Relaxed structures from a DFT study of Ru(EtCp)(dmpd) adsorbed on Ru(0001) precovered with 7.5 NH per nm²

They can include metastable forms and reference structures, such as a clean host or a free molecule. Learned potentials proposed many of the starting structures, and made any amorphous part.

A slab (C14H32N12Ru101), relaxed in rev-vdW-DF2 with the first 50 atoms held:
159
Lattice="13.5531 0 0 -6.7765 11.7373 0 0 0 30" pbc="T T F"
Ru 0 1.565 6
Ru 2.711 1.565 6
Ru 5.421 1.565 6
Ru 8.132 1.565 6
Ru 10.842 1.565 6
Ru -1.355 3.912 6
Ru 1.355 3.912 6
Ru 4.066 3.912 6
Ru 6.777 3.912 6
Ru 9.487 3.912 6
Ru -2.711 6.26 6
Ru 0 6.26 6
Ru 2.711 6.26 6
Ru 5.421 6.26 6
Ru 8.132 6.26 6
Ru -4.066 8.607 6
Ru -1.355 8.607 6
Ru 1.355 8.607 6
Ru 4.066 8.607 6
Ru 6.776 8.607 6
Ru -5.421 10.955 6
Ru -2.711 10.955 6
Ru 0 10.955 6
Ru 2.711 10.955 6
Ru 5.421 10.955 6
Ru 1.355 0.782 8.138
Ru 4.066 0.782 8.138
Ru 6.777 0.782 8.138
Ru 9.487 0.782 8.138
Ru 12.198 0.782 8.138
Ru 0 3.13 8.138
Ru 2.711 3.13 8.138
Ru 5.421 3.13 8.138
Ru 8.132 3.13 8.138
Ru 10.843 3.13 8.138
Ru -1.355 5.477 8.138
Ru 1.355 5.477 8.138
Ru 4.066 5.477 8.138
Ru 6.777 5.477 8.138
Ru 9.487 5.477 8.138
Ru -2.711 7.825 8.138
Ru 0 7.825 8.138
Ru 2.711 7.825 8.138
Ru 5.421 7.825 8.138
Ru 8.132 7.825 8.138
Ru -4.066 10.172 8.138
Ru -1.355 10.172 8.138
Ru 1.355 10.172 8.138
Ru 4.066 10.172 8.138
Ru 6.777 10.172 8.138
Ru 5.404 1.575 10.232
Ru 10.873 1.556 10.229
Ru 8.116 6.248 10.225
Ru 1.359 8.585 10.246
Ru -2.686 10.97 10.235
Ru 5.41 10.969 10.242
Ru -0.03 1.541 10.277
Ru 2.738 1.541 10.279
Ru 8.139 1.558 10.283
Ru -1.358 3.912 10.282
Ru 1.349 3.924 10.252
Ru 4.079 3.915 10.262
Ru 6.767 3.923 10.277
Ru 9.504 3.915 10.29
Ru 5.438 6.245 10.269
Ru -2.723 6.254 10.281
Ru 0.03 6.278 10.263
Ru 2.701 6.266 10.273
Ru -4.078 8.601 10.287
Ru -1.325 8.6 10.274
Ru 4.042 8.603 10.275
Ru 6.799 8.613 10.293
Ru -5.42 10.943 10.284
Ru 0 10.955 10.292
Ru 2.716 10.956 10.293
Ru 1.359 0.821 12.326
Ru 2.692 3.105 12.342
Ru 8.094 3.154 12.325
Ru -2.655 7.849 12.326
Ru 5.375 7.806 12.313
Ru 0.049 3.08 12.367
Ru 5.418 3.205 12.388
Ru 6.714 5.436 12.41
Ru 4.154 5.456 12.394
Ru -1.41 10.144 12.37
Ru 4.12 10.137 12.37
Ru 4.044 0.792 12.482
Ru 6.852 0.775 12.462
Ru 9.425 0.777 12.462
Ru 12.219 0.803 12.49
Ru 10.847 3.197 12.462
Ru 9.533 5.44 12.453
Ru -1.434 5.469 12.471
Ru -0.044 7.877 12.496
Ru 2.759 7.881 12.486
Ru 8.133 7.887 12.46
Ru -4.104 10.133 12.478
Ru 6.827 10.14 12.482
Ru 1.358 10.249 12.474
Ru 1.357 5.431 12.575
N 5.462 1.666 13.636
N 8.088 6.238 13.623
N 10.805 1.615 13.671
N 1.371 3.729 13.713
N -0.106 6.287 13.704
N 2.877 6.266 13.676
N 1.362 8.69 13.694
N -2.716 10.903 13.693
N 5.423 10.9 13.687
N 8.143 0.025 13.806
N 10.823 4.696 13.804
N -5.416 9.383 13.803
H 8.079 6.226 14.648
H 10.784 1.616 14.697
H 5.468 1.702 14.663
H 1.419 3.699 14.74
H 2.903 6.243 14.703
H -0.128 6.283 14.732
H 1.357 8.687 14.721
H -2.725 10.903 14.718
H 5.403 10.908 14.713
H 8.163 0.03 14.832
H 10.835 4.688 14.83
H -5.415 9.398 14.829
H 3.366 1.985 15.098
H 4.916 4.174 15.357
H 1.688 0.374 15.495
H -0.813 11.57 15.615
C 3.392 2.64 15.97
C 4.194 3.821 16.094
H 7.041 1.91 16.203
C 1.657 0.212 16.586
C -0.922 11.262 16.665
H -1.877 10.726 16.781
H -5.945 11.251 16.793
H -0.114 10.536 16.867
H -4.176 11.467 16.887
H 0.506 1.983 17.014
C 2.559 2.525 17.134
C 1.458 1.525 17.343
C 6.726 1.862 17.254
C 3.873 4.449 17.331
C 5.974 0.693 17.614
H 4.317 5.363 17.718
Ru 4.694 2.455 17.782
H 7.462 2.301 17.927
C 2.872 3.644 17.984
H 1.344 1.332 18.423
C 5.24 0.617 18.842
H 2.403 3.864 18.942
H -2.165 11.467 18.973
H 6.82 2.949 19.507
C 5.737 2.924 19.623
C 5.029 1.688 19.769
H 5.351 3.756 20.222
H 3.161 0.832 20.488
C 3.954 1.52 20.815
H 3.496 2.489 21.059
H 4.388 1.121 21.747

A slab (C14H32N12Ru101), relaxed in rev-vdW-DF2 with the first 50 atoms held:
159
Lattice="13.5531 0 0 -6.7765 11.7373 0 0 0 30" pbc="T T F"
Ru 0 1.565 6
Ru 2.711 1.565 6
Ru 5.421 1.565 6
Ru 8.132 1.565 6
Ru 10.842 1.565 6
Ru -1.355 3.912 6
Ru 1.355 3.912 6
Ru 4.066 3.912 6
Ru 6.777 3.912 6
Ru 9.487 3.912 6
Ru -2.711 6.26 6
Ru 0 6.26 6
Ru 2.711 6.26 6
Ru 5.421 6.26 6
Ru 8.132 6.26 6
Ru -4.066 8.607 6
Ru -1.355 8.607 6
Ru 1.355 8.607 6
Ru 4.066 8.607 6
Ru 6.776 8.607 6
Ru -5.421 10.955 6
Ru -2.711 10.955 6
Ru 0 10.955 6
Ru 2.711 10.955 6
Ru 5.421 10.955 6
Ru 1.355 0.782 8.138
Ru 4.066 0.782 8.138
Ru 6.777 0.782 8.138
Ru 9.487 0.782 8.138
Ru 12.198 0.782 8.138
Ru 0 3.13 8.138
Ru 2.711 3.13 8.138
Ru 5.421 3.13 8.138
Ru 8.132 3.13 8.138
Ru 10.843 3.13 8.138
Ru -1.355 5.477 8.138
Ru 1.355 5.477 8.138
Ru 4.066 5.477 8.138
Ru 6.777 5.477 8.138
Ru 9.487 5.477 8.138
Ru -2.711 7.825 8.138
Ru 0 7.825 8.138
Ru 2.711 7.825 8.138
Ru 5.421 7.825 8.138
Ru 8.132 7.825 8.138
Ru -4.066 10.172 8.138
Ru -1.355 10.172 8.138
Ru 1.355 10.172 8.138
Ru 4.066 10.172 8.138
Ru 6.777 10.172 8.138
Ru 2.69 1.552 10.222
Ru 5.416 1.553 10.247
Ru -1.361 3.908 10.25
Ru 6.792 3.911 10.246
Ru 9.49 3.894 10.233
Ru -0.01 6.287 10.24
Ru 5.443 6.284 10.237
Ru -1.332 8.605 10.224
Ru 6.756 8.618 10.234
Ru 0.019 1.537 10.268
Ru 8.152 1.571 10.268
Ru 10.843 1.573 10.279
Ru 1.363 3.915 10.282
Ru 4.058 3.903 10.283
Ru -2.688 6.249 10.326
Ru 8.116 6.241 10.324
Ru 2.714 6.268 10.268
Ru -4.061 8.603 10.285
Ru 1.332 8.595 10.293
Ru 4.082 8.602 10.281
Ru 0.007 10.95 10.26
Ru 5.432 10.947 10.276
Ru -5.42 10.958 10.26
Ru -2.704 10.953 10.294
Ru 2.717 10.957 10.27
Ru 9.502 0.761 12.336
Ru 12.176 0.763 12.324
Ru 5.478 3.121 12.335
Ru 2.713 7.906 12.33
Ru 1.428 10.162 12.343
Ru 4.042 10.188 12.338
Ru 6.75 0.741 12.355
Ru -0.031 3.079 12.354
Ru -4.089 10.195 12.377
Ru 1.351 0.834 12.48
Ru 4.15 0.779 12.469
Ru 8.111 3.107 12.457
Ru 10.867 3.097 12.456
Ru 2.716 3.197 12.453
Ru -1.3 5.441 12.479
Ru 6.732 5.445 12.483
Ru 1.428 5.472 12.468
Ru 4.003 5.456 12.459
Ru 9.495 5.554 12.491
Ru -2.78 7.821 12.469
Ru 0.013 7.845 12.463
Ru 5.392 7.839 12.461
Ru 8.199 7.788 12.474
Ru 6.751 10.207 12.478
Ru -1.352 10.251 12.457
N 2.766 1.631 13.67
N -1.292 3.812 13.702
N 6.722 3.825 13.712
N 9.493 3.887 13.65
N 0.074 6.279 13.691
N 5.343 6.27 13.684
N 6.77 8.613 13.662
N -1.387 8.668 13.656
N -5.404 10.978 13.68
N 5.497 0.05 13.783
N 2.716 4.693 13.792
N -4.058 7.061 13.824
H 8.872 0.677 14.691
H 2.775 1.64 14.697
H -1.3 3.82 14.729
H 6.734 3.834 14.739
H 9.488 3.896 14.678
H 0.07 6.259 14.719
H 5.339 6.255 14.712
H 6.79 8.594 14.689
H -1.403 8.659 14.684
H 1.19 10.848 14.659
H -5.405 10.991 14.707
H 5.491 0.039 14.809
H 2.724 4.691 14.818
H -4.061 7.085 14.85
H 2.853 7.477 14.85
H 12.636 0.824 14.916
C 1.423 10.114 15.446
C 9.624 0.79 15.488
C 3.914 10.268 15.496
C 2.706 9.496 15.561
C 4.008 11.698 15.585
H 0.571 9.473 15.697
H 4.844 9.717 15.67
H 9.779 1.838 15.77
C 2.824 8.019 15.821
C 12.134 0.562 15.872
H 1.947 7.649 16.375
H 3.738 7.763 16.38
H 6.015 11.608 16.422
H 12.031 1.493 16.45
Ru 2.566 11.045 17.061
H 8.122 1.533 18.573
H 0.026 10.92 18.571
C 8.569 0.553 18.72
C 1.095 11.048 18.721
C 9.962 0.28 18.93
C 2.051 10 18.933
H 5.48 10.408 18.941
H 10.757 1.021 18.995
H 1.829 8.936 18.997
H 4.612 8.869 18.962
C 3.357 10.593 19.057
C 4.63 9.879 19.403
C 4.846 9.78 20.92
H 5.783 9.254 21.153
H 4.02 9.234 21.398
H 4.893 10.78 21.375

A slab (C14H32N12Ru101), relaxed in rev-vdW-DF2 with the first 50 atoms held:
159
Lattice="13.5531 0 0 -6.7765 11.7373 0 0 0 30" pbc="T T F"
Ru 0 1.565 6
Ru 2.711 1.565 6
Ru 5.421 1.565 6
Ru 8.132 1.565 6
Ru 10.842 1.565 6
Ru -1.355 3.912 6
Ru 1.355 3.912 6
Ru 4.066 3.912 6
Ru 6.777 3.912 6
Ru 9.487 3.912 6
Ru -2.711 6.26 6
Ru 0 6.26 6
Ru 2.711 6.26 6
Ru 5.421 6.26 6
Ru 8.132 6.26 6
Ru -4.066 8.607 6
Ru -1.355 8.607 6
Ru 1.355 8.607 6
Ru 4.066 8.607 6
Ru 6.776 8.607 6
Ru -5.421 10.955 6
Ru -2.711 10.955 6
Ru 0 10.955 6
Ru 2.711 10.955 6
Ru 5.421 10.955 6
Ru 1.355 0.782 8.138
Ru 4.066 0.782 8.138
Ru 6.777 0.782 8.138
Ru 9.487 0.782 8.138
Ru 12.198 0.782 8.138
Ru 0 3.13 8.138
Ru 2.711 3.13 8.138
Ru 5.421 3.13 8.138
Ru 8.132 3.13 8.138
Ru 10.843 3.13 8.138
Ru -1.355 5.477 8.138
Ru 1.355 5.477 8.138
Ru 4.066 5.477 8.138
Ru 6.777 5.477 8.138
Ru 9.487 5.477 8.138
Ru -2.711 7.825 8.138
Ru 0 7.825 8.138
Ru 2.711 7.825 8.138
Ru 5.421 7.825 8.138
Ru 8.132 7.825 8.138
Ru -4.066 10.172 8.138
Ru -1.355 10.172 8.138
Ru 1.355 10.172 8.138
Ru 4.066 10.172 8.138
Ru 6.777 10.172 8.138
Ru 5.405 1.575 10.229
Ru 10.87 1.558 10.228
Ru 1.35 3.921 10.243
Ru 8.121 6.247 10.221
Ru -2.732 6.252 10.249
Ru -1.342 8.611 10.246
Ru 1.364 8.59 10.238
Ru -2.688 10.981 10.239
Ru 5.406 10.97 10.246
Ru -0.029 1.545 10.288
Ru 2.732 1.543 10.278
Ru 8.136 1.556 10.286
Ru -1.355 3.903 10.256
Ru 4.077 3.916 10.271
Ru 6.769 3.924 10.28
Ru 9.497 3.912 10.298
Ru 5.44 6.246 10.269
Ru 0.035 6.277 10.309
Ru 2.716 6.264 10.251
Ru -4.076 8.596 10.283
Ru 4.043 8.6 10.278
Ru 6.794 8.61 10.291
Ru -5.426 10.944 10.28
Ru -0.014 10.947 10.326
Ru 2.718 10.959 10.292
Ru 1.353 0.818 12.327
Ru 8.1 3.156 12.329
Ru -1.411 5.451 12.345
Ru -2.651 7.819 12.338
Ru 5.378 7.804 12.313
Ru 0.045 3.12 12.36
Ru 2.689 3.106 12.354
Ru 5.421 3.21 12.39
Ru 6.721 5.438 12.415
Ru 4.163 5.45 12.397
Ru 4.111 10.13 12.378
Ru 4.053 0.815 12.455
Ru 6.854 0.766 12.473
Ru 9.426 0.784 12.465
Ru 12.215 0.805 12.492
Ru 10.861 3.204 12.463
Ru 1.352 5.441 12.483
Ru 9.555 5.452 12.455
Ru -0.02 7.839 12.47
Ru 2.741 7.862 12.463
Ru 8.138 7.877 12.46
Ru -1.408 10.143 12.489
Ru 6.822 10.13 12.477
Ru -4.141 10.152 12.465
Ru 1.381 10.251 12.489
N 5.467 1.67 13.637
N 2.823 6.239 13.641
N 8.102 6.23 13.628
N 10.807 1.625 13.674
N 1.348 3.805 13.695
N -1.421 8.53 13.726
N 1.382 8.647 13.681
N 5.421 10.897 13.68
N -2.802 10.99 13.681
N 8.152 0.027 13.818
N -2.646 4.747 13.787
N 8.13 9.373 13.802
H 10.786 1.624 14.701
H 5.453 1.693 14.664
H 1.398 3.778 14.721
H 2.823 6.204 14.668
H 8.095 6.224 14.653
H 1.352 8.63 14.708
H 5.402 10.897 14.706
H -2.816 10.979 14.707
H 8.174 0.041 14.843
H -2.653 4.728 14.812
H -1.417 8.543 14.753
H -5.417 9.391 14.827
H 3.286 1.887 15.059
H 1.555 0.288 15.365
H 4.876 4.028 15.436
H -0.843 11.506 15.609
C 3.288 2.522 15.946
C 4.114 3.676 16.133
H 6.957 1.811 16.387
C 1.478 0.118 16.453
C -1.008 11.14 16.633
H -6.144 11.17 16.62
H -1.959 10.581 16.663
H 0.346 1.912 16.826
H -0.198 10.419 16.846
H -4.376 11.356 16.792
C 2.401 2.405 17.068
C 1.267 1.431 17.208
C 6.569 1.708 17.409
C 3.757 4.286 17.371
C 5.803 0.518 17.649
Ru 4.503 2.267 17.816
H 4.203 5.182 17.795
C 2.705 3.495 17.958
H 7.253 2.112 18.154
H 1.088 1.236 18.278
C 4.98 0.372 18.813
H -2.426 11.213 18.848
H 2.198 3.707 18.898
H 6.491 2.663 19.722
C 4.692 1.389 19.778
C 5.403 2.632 19.754
H 2.785 0.484 20.309
H 4.968 3.43 20.366
C 3.543 1.161 20.73
H 3.058 2.114 20.986
H 3.911 0.719 21.671

A slab (C14H32N12Ru101), relaxed in rev-vdW-DF2 with the first 50 atoms held:
159
Lattice="13.5531 0 0 -6.7765 11.7373 0 0 0 30" pbc="T T F"
Ru 0 1.565 6
Ru 2.711 1.565 6
Ru 5.421 1.565 6
Ru 8.132 1.565 6
Ru 10.842 1.565 6
Ru -1.355 3.912 6
Ru 1.355 3.912 6
Ru 4.066 3.912 6
Ru 6.777 3.912 6
Ru 9.487 3.912 6
Ru -2.711 6.26 6
Ru 0 6.26 6
Ru 2.711 6.26 6
Ru 5.421 6.26 6
Ru 8.132 6.26 6
Ru -4.066 8.607 6
Ru -1.355 8.607 6
Ru 1.355 8.607 6
Ru 4.066 8.607 6
Ru 6.776 8.607 6
Ru -5.421 10.955 6
Ru -2.711 10.955 6
Ru 0 10.955 6
Ru 2.711 10.955 6
Ru 5.421 10.955 6
Ru 1.355 0.782 8.138
Ru 4.066 0.782 8.138
Ru 6.777 0.782 8.138
Ru 9.487 0.782 8.138
Ru 12.198 0.782 8.138
Ru 0 3.13 8.138
Ru 2.711 3.13 8.138
Ru 5.421 3.13 8.138
Ru 8.132 3.13 8.138
Ru 10.843 3.13 8.138
Ru -1.355 5.477 8.138
Ru 1.355 5.477 8.138
Ru 4.066 5.477 8.138
Ru 6.777 5.477 8.138
Ru 9.487 5.477 8.138
Ru -2.711 7.825 8.138
Ru 0 7.825 8.138
Ru 2.711 7.825 8.138
Ru 5.421 7.825 8.138
Ru 8.132 7.825 8.138
Ru -4.066 10.172 8.138
Ru -1.355 10.172 8.138
Ru 1.355 10.172 8.138
Ru 4.066 10.172 8.138
Ru 6.777 10.172 8.138
Ru 5.408 1.581 10.225
Ru 10.87 1.56 10.228
Ru 8.12 6.247 10.228
Ru -1.342 8.609 10.244
Ru 1.363 8.59 10.242
Ru -2.691 10.983 10.237
Ru 5.404 10.966 10.241
Ru -0.025 1.542 10.292
Ru 2.723 1.541 10.284
Ru 8.139 1.556 10.284
Ru -1.351 3.906 10.252
Ru 1.355 3.92 10.261
Ru 4.074 3.927 10.273
Ru 6.769 3.936 10.28
Ru 9.501 3.908 10.291
Ru -2.723 6.246 10.253
Ru 5.431 6.245 10.252
Ru 0.025 6.276 10.279
Ru 2.717 6.254 10.251
Ru -4.071 8.603 10.284
Ru 4.045 8.596 10.269
Ru 6.789 8.607 10.287
Ru -5.423 10.959 10.274
Ru -0.014 10.95 10.323
Ru 2.718 10.96 10.294
Ru 1.348 0.869 12.34
Ru 0.09 3.13 12.332
Ru 2.68 3.109 12.319
Ru 8.096 3.17 12.33
Ru -2.656 7.816 12.339
Ru 5.431 3.14 12.36
Ru -1.363 5.421 12.375
Ru 1.275 5.41 12.392
Ru 5.379 7.81 12.367
Ru 4.123 10.112 12.378
Ru 4.057 0.812 12.466
Ru 6.845 0.784 12.48
Ru 9.425 0.782 12.466
Ru 12.21 0.785 12.482
Ru 10.86 3.196 12.461
Ru 4.096 5.429 12.458
Ru 6.782 5.439 12.5
Ru 9.565 5.45 12.453
Ru -0.029 7.839 12.469
Ru 2.707 7.874 12.458
Ru 8.165 7.892 12.466
Ru -1.408 10.147 12.483
Ru 6.82 10.13 12.474
Ru -4.137 10.164 12.47
Ru 1.375 10.255 12.489
N 2.639 6.183 13.597
N 10.814 1.617 13.668
N 5.455 1.658 13.677
N 5.417 6.297 13.69
N 8.208 6.266 13.66
N -1.426 8.536 13.719
N 1.367 8.658 13.687
N 5.427 10.891 13.684
N -2.79 10.986 13.69
N 8.141 0.03 13.814
N -2.638 4.736 13.779
N 8.129 9.388 13.802
H 2.617 6.17 14.625
H 5.459 1.64 14.704
H 10.791 1.614 14.695
H 5.389 6.321 14.716
H 8.213 6.286 14.687
H -1.42 8.556 14.746
H 1.33 8.639 14.713
H 5.421 10.878 14.71
H -2.783 10.971 14.716
H 8.143 0.035 14.841
H -2.652 4.734 14.805
H -5.421 9.404 14.828
H 3.057 2.292 14.931
H -0.026 3.328 15.091
H 0.989 1.049 15.218
H 5.021 4.028 15.543
C 2.951 3.171 15.571
H 12.922 1.055 15.933
C 3.993 4.088 15.901
C 0.392 1.444 16.06
C 0.391 2.971 16.06
C 1.745 3.589 16.222
H 5.009 0.375 16.565
H -0.279 3.356 16.849
C 3.454 5.102 16.758
H 0.81 1.051 16.999
C 2.059 4.78 16.963
H -3.409 11.525 16.973
H 3.986 5.96 17.163
C 4.333 0.114 17.394
H 1.35 5.363 17.55
H 5.988 2.217 17.679
Ru 3.305 3.194 17.8
H -1.991 10.994 17.922
C 4.173 1.288 18.332
C 5.185 2.3 18.42
H 2.182 0.638 18.835
C 2.926 1.418 19.029
H 0.37 2.02 19.394
H 5.531 2.678 19.381
C 2.449 2.592 19.696
C 3.308 3.723 19.899
C 0.983 2.658 20.047
H 0.615 3.692 19.973
H 2.796 4.646 20.193
H 4.288 3.616 20.362
H 0.828 2.33 21.088

A slab (C14H32N12Ru101), relaxed in rev-vdW-DF2 with the first 50 atoms held:
159
Lattice="13.5531 0 0 -6.7765 11.7373 0 0 0 30" pbc="T T F"
Ru 0 1.565 6
Ru 2.711 1.565 6
Ru 5.421 1.565 6
Ru 8.132 1.565 6
Ru 10.842 1.565 6
Ru -1.355 3.912 6
Ru 1.355 3.912 6
Ru 4.066 3.912 6
Ru 6.777 3.912 6
Ru 9.487 3.912 6
Ru -2.711 6.26 6
Ru 0 6.26 6
Ru 2.711 6.26 6
Ru 5.421 6.26 6
Ru 8.132 6.26 6
Ru -4.066 8.607 6
Ru -1.355 8.607 6
Ru 1.355 8.607 6
Ru 4.066 8.607 6
Ru 6.776 8.607 6
Ru -5.421 10.955 6
Ru -2.711 10.955 6
Ru 0 10.955 6
Ru 2.711 10.955 6
Ru 5.421 10.955 6
Ru 1.355 0.782 8.138
Ru 4.066 0.782 8.138
Ru 6.777 0.782 8.138
Ru 9.487 0.782 8.138
Ru 12.198 0.782 8.138
Ru 0 3.13 8.138
Ru 2.711 3.13 8.138
Ru 5.421 3.13 8.138
Ru 8.132 3.13 8.138
Ru 10.843 3.13 8.138
Ru -1.355 5.477 8.138
Ru 1.355 5.477 8.138
Ru 4.066 5.477 8.138
Ru 6.777 5.477 8.138
Ru 9.487 5.477 8.138
Ru -2.711 7.825 8.138
Ru 0 7.825 8.138
Ru 2.711 7.825 8.138
Ru 5.421 7.825 8.138
Ru 8.132 7.825 8.138
Ru -4.066 10.172 8.138
Ru -1.355 10.172 8.138
Ru 1.355 10.172 8.138
Ru 4.066 10.172 8.138
Ru 6.777 10.172 8.138
Ru 10.851 1.555 10.234
Ru 8.113 6.248 10.227
Ru 0.021 6.268 10.238
Ru 5.413 10.972 10.25
Ru -0.032 1.548 10.273
Ru 2.738 1.549 10.278
Ru 5.421 1.554 10.258
Ru 8.126 1.557 10.28
Ru -1.36 3.914 10.278
Ru 1.348 3.93 10.254
Ru 4.077 3.906 10.264
Ru 6.77 3.926 10.277
Ru 9.502 3.926 10.294
Ru -2.724 6.25 10.286
Ru 5.437 6.245 10.271
Ru 2.701 6.251 10.267
Ru -4.071 8.599 10.288
Ru -1.352 8.624 10.274
Ru 1.371 8.605 10.278
Ru 4.061 8.614 10.253
Ru 6.79 8.614 10.29
Ru -5.41 10.947 10.287
Ru 2.722 10.947 10.286
Ru -2.678 10.971 10.254
Ru 0.003 10.956 10.255
Ru 1.357 0.825 12.319
Ru 2.686 3.109 12.35
Ru 8.089 3.102 12.321
Ru -2.657 7.859 12.33
Ru 9.475 0.799 12.367
Ru 0.045 3.086 12.358
Ru 5.422 3.206 12.397
Ru 4.144 5.431 12.388
Ru 6.715 5.455 12.402
Ru -0.017 7.801 12.354
Ru 5.395 7.811 12.363
Ru 1.368 10.167 12.377
Ru 4.029 0.81 12.482
Ru 6.86 0.786 12.493
Ru 12.213 0.837 12.472
Ru 10.834 3.195 12.479
Ru 9.533 5.446 12.454
Ru -1.436 5.486 12.492
Ru 2.714 7.859 12.485
Ru 8.121 7.882 12.459
Ru -4.106 10.129 12.472
Ru -1.327 10.11 12.509
Ru 4.048 10.151 12.477
Ru 6.863 10.155 12.459
Ru 1.326 5.444 12.576
N 5.455 1.676 13.648
N 8.092 6.236 13.627
N 5.484 10.976 13.65
N 10.765 1.597 13.675
N 1.355 3.733 13.719
N 2.813 6.228 13.654
N -0.106 6.355 13.719
N 4.113 8.588 13.712
N -2.752 10.927 13.686
N 0.105 10.902 13.712
N 10.821 4.7 13.809
N 8.137 9.376 13.806
H 10.766 1.569 14.701
H 5.452 1.667 14.675
H 1.347 3.724 14.746
H 2.884 6.237 14.68
H 8.092 6.235 14.654
H -0.119 6.368 14.746
H 4.098 8.565 14.739
H -2.741 10.937 14.713
H 0.103 10.902 14.739
H 5.46 10.949 14.676
H 10.82 4.7 14.836
H -5.415 9.389 14.833
H 7.951 3.705 15.124
H 4.773 4.296 15.108
H 5.931 6.675 15.438
H 3.375 2.347 15.518
H 7.438 2.151 15.826
H 9.135 2.67 15.949
C 8.089 3.025 15.983
C 4.669 4.916 16
C 5.296 6.187 16.178
C 3.406 2.184 16.608
H 8.531 5.609 16.567
H 2.73 1.345 16.833
H 4.431 1.889 16.886
H 1.963 3.722 17.073
C 3.89 4.623 17.165
C 7.819 3.725 17.291
C 2.991 3.439 17.376
C 8.178 5.102 17.475
C 4.917 6.708 17.461
Ru 6.044 4.876 17.792
H 5.193 7.674 17.877
H 6.776 1.999 18.04
C 4.055 5.726 18.071
C 7.092 3.015 18.302
H 8.703 5.442 18.367
H 2.929 3.225 18.456
H 3.582 5.815 19.048
C 6.487 3.584 19.468
H 5.004 1.993 19.578
C 6.742 4.948 19.837
H 7.759 5.328 19.931
C 5.47 2.758 20.216
H 4.678 3.399 20.63
H 6.064 5.357 20.594
H 5.95 2.245 21.067
